Relaxed crystal structures

Ga2SiS (P-4m2), relaxed in r2SCAN:
{"group": "P-4m2", "cell": {"a": 4.026, "c": 5.338}, "sites": [["Si", "1a", 0, 0, 0], ["S", "1c", 0.5, 0.5, 0.5], ["Ga", "2g", 0, 0.5, 0.2312]]}

ZnGaAsS (Pmn21), relaxed in r2SCAN:
{"group": "Pmn2_1", "cell": {"a": 3.926, "b": 7.819, "c": 5.526}, "sites": [["Ga", "2a", 0, 0.125, 0], ["Zn", "2a", 0, 0.6236, 0.0253], ["As", "2a", 0, 0.8673, 0.7547], ["S", "2a", 0, 0.3798, 0.7704]]}

AgZnGaS3 (I-42d), relaxed in r2SCAN:
{"group": "I-42d", "cell": {"a": 5.609, "c": 31.779}, "sites": [["Zn", "4a", 0, 0, 0], ["Zn", "4b", 0, 0, 0.5], ["Ag", "8c", 0, 0, 0.1694], ["Ga", "8c", 0, 0, 0.3335], ["S", "8d", 0.2785, 0.25, 0.125], ["S", "16e", 0.269, 0.7735, 0.0396]]}

CuCdGaS3 (Cm), relaxed in r2SCAN:
{"group": "Cm", "cell": {"a": 12.855, "b": 3.848, "c": 5.544, "beta": 115.37}, "sites": [["Cu", "2a", 0, 0, 0], ["Cd", "2a", 0.3314, 0, 0.3164], ["Ga", "2a", 0.6578, 0, 0.6314], ["S", "2a", 0.1496, 0, 0.8699], ["S", "2a", 0.5072, 0, 0.2274], ["S", "2a", 0.8306, 0, 0.6116]]}

CuCdGaS3 (I-42d), relaxed in r2SCAN:
{"group": "I-42d", "cell": {"a": 5.462, "c": 33.224}, "sites": [["Cd", "4a", 0, 0, 0], ["Cd", "4b", 0, 0, 0.5], ["Cu", "8c", 0, 0, 0.1631], ["Ga", "8c", 0, 0, 0.3368], ["S", "8d", 0.2494, 0.25, 0.125], ["S", "16e", 0.2506, 0.7528, 0.0488]]}
